Relaxed surfaces of GaBeLiAs2 (P-4m2)

Miller indices refer to the conventional cell with roughly a = 3.9 Å, c = 5.5 Å. A slab's termination, or an adsorbate's site, needn't be the most stable one. Unless it was free, the lattice is the bulk crystal's, which may come from another functional.

A (100) slab (8 As, 4 Be, 4 Ga and 4 Li atoms), relaxed in r2SCAN with the first 10 atoms held:
20
Lattice="3.967 0 0 0 5.4888 0 0 0 27.9447" pbc="T T F"
Ga 0 0 10.997
As 1.984 1.541 10.997
Li 1.984 0 12.981
Be 1.984 2.744 12.981
As 0 3.948 12.981
Ga 0 0 14.964
As 1.984 1.541 14.964
Li 1.984 0 16.948
Be 1.984 2.744 16.948
As 0 3.948 16.948
As 1.984 1.601 6.923
Ga 0 0.32 7.338
Be 1.984 2.71 8.982
As 0 3.93 8.977
Li 1.984 5.466 9.04
As 1.984 1.488 18.937
Ga 0 5.46 18.986
Be 1.984 3.159 20.377
As 0 4.045 21.03
Li 1.984 0.171 21.323

A (112) slab (12 As, 6 Be, 6 Ga and 6 Li atoms), relaxed in r2SCAN:
30
Lattice="5.6102 0 0 0 7.8487 0 0 0 24.1095" pbc="T T F"
Li 2.69 3.839 6.71
As 4.303 1.819 7.022
As 4.08 5.914 7.052
Be 5.272 7.68 7.592
Ga 5.322 3.995 7.651
Be 2.909 5.753 9.046
As 1.457 7.577 8.963
Ga 2.879 1.824 9.059
Li 0.126 1.836 9.153
As 1.54 3.925 9.25
As 4.273 5.603 10.948
Be 0.055 3.757 11.09
Ga 0.062 7.678 11.088
Li 2.847 7.668 11.056
As 4.252 1.904 11.186
As 1.447 3.596 12.923
Be 2.86 1.744 13.02
Ga 2.867 5.671 13.022
Li 0.042 5.681 13.053
As 1.468 7.746 13.162
As 4.345 1.575 14.86
Li 2.931 3.664 14.956
Ga 0.074 3.676 15.05
As 4.262 5.772 15.147
Be 0.104 7.596 15.063
Ga 2.517 1.505 16.458
Be 2.467 5.669 16.518
As 1.497 3.681 17.088
As 1.275 7.434 17.057
Li 5.496 1.662 17.399

A (100) slab (16 As, 8 Be, 8 Ga and 8 Li atoms), relaxed in r2SCAN:
40
Lattice="3.967 0 0 0 10.9776 0 0 0 29.9282" pbc="T T F"
Li 1.984 5.716 6.704
As 0 4.037 6.934
Be 1.984 3.158 7.497
As 1.984 7.009 8.94
As 1.984 1.478 8.981
Ga 0 5.501 8.96
Ga 0 0.169 9.289
Li 1.984 5.448 10.899
Be 1.984 8.119 10.902
As 0 3.889 10.992
As 0 9.365 10.957
Be 1.984 2.718 11.077
Li 1.984 10.884 11.114
As 1.984 6.968 12.946
As 1.984 1.488 13.018
Ga 0 5.421 12.95
Ga 0 10.935 13.013
Li 1.984 5.428 14.919
Be 1.984 8.171 14.912
Be 1.984 2.682 15.016
As 0 3.884 14.973
As 0 9.373 14.955
Li 1.984 10.916 15.009
Ga 0 5.446 16.916
As 1.984 6.977 16.91
As 1.984 1.479 16.982
Ga 0 10.91 16.978
Li 1.984 5.396 18.815
Be 1.984 8.207 18.851
As 0 9.377 18.937
Be 1.984 2.63 19.026
As 0 3.876 18.971
Li 1.984 10.937 19.029
Ga 0 5.658 20.639
As 1.984 6.967 20.947
Ga 0 0.012 20.969
As 1.984 1.52 20.988
Be 1.984 8.647 22.431
As 0 9.526 22.995
Li 1.984 0.227 23.224

A (101) slab (20 As, 10 Be, 10 Ga and 10 Li atoms), relaxed in r2SCAN with the first 16 atoms held:
50
Lattice="6.7723 0 0 0 7.9341 0 0 0 28.5284" pbc="T T F"
Li 0.963 1.984 11.853
Li 0.963 5.951 11.853
Ga 6.573 0 13.46
Be 3.187 1.984 13.46
Ga 6.573 3.967 13.46
Be 3.187 5.951 13.46
As 4.163 0 14.165
As 4.163 3.967 14.165
As 1.05 1.984 14.363
As 1.05 5.951 14.363
Li 5.411 1.984 15.068
Li 5.411 5.951 15.068
Ga 4.25 0 16.676
Be 0.863 1.984 16.676
Ga 4.25 3.967 16.676
Be 0.863 5.951 16.676
Ga 4.477 0 6.251
Ga 4.672 3.967 7.528
As 2.051 0 7.642
Be 1.018 1.983 7.588
Be 1.018 5.951 7.588
As 2.149 3.967 7.68
As 5.663 1.847 7.861
As 5.663 6.087 7.861
Li 3.385 1.795 8.628
Li 3.385 6.139 8.628
Ga 2.096 0 10.224
Be 5.519 1.98 10.219
Be 5.519 5.954 10.219
Ga 2.151 3.967 10.257
As 6.475 0 10.944
As 6.493 3.967 10.931
As 3.376 1.974 11.133
As 3.376 5.96 11.133
As 1.838 0 17.347
As 1.839 3.967 17.348
As 5.502 1.983 17.571
As 5.502 5.951 17.571
Li 3.08 1.984 18.334
Li 3.08 5.95 18.334
Ga 1.905 0 19.908
Be 5.312 1.989 19.939
Ga 1.897 3.967 19.905
Be 5.312 5.945 19.939
As 6.289 0 20.583
As 6.291 3.967 20.612
As 3.143 1.985 20.835
As 3.143 5.949 20.835
Li 0.693 1.981 21.761
Li 0.693 5.953 21.761

A (201) slab (12 As, 6 Be, 6 Ga and 6 Li atoms), relaxed in r2SCAN with the first 12 atoms held:
30
Lattice="3.967 0 0 0 11.6724 0 0 0 25.2527" pbc="T T F"
Li 1.984 4.488 10.761
Ga 0 10.324 10.761
As 1.984 0.101 11.285
Be 1.984 7.069 11.694
As 0 8.201 12.103
Ga 0 3.814 12.626
Li 1.984 9.65 12.626
As 1.984 5.263 13.15
Be 1.984 0.559 13.559
As 0 1.691 13.968
Li 1.984 3.14 14.492
Ga 0 8.976 14.492
Ga 0 0.196 7.292
As 1.984 1.526 7.394
As 0 9.546 8.172
Be 1.984 8.515 8.368
Li 1.984 11.073 8.917
Ga 0 5.183 8.98
As 1.984 6.54 9.265
Be 1.984 1.878 9.747
As 0 3.03 10.088
As 1.984 10.409 14.936
Be 1.984 5.83 15.536
As 0 6.963 15.852
Ga 0 2.618 16.419
Li 1.984 8.247 16.762
As 1.984 3.995 16.895
Be 1.984 11.545 16.854
As 0 0.48 17.729
Li 1.984 1.987 18.529
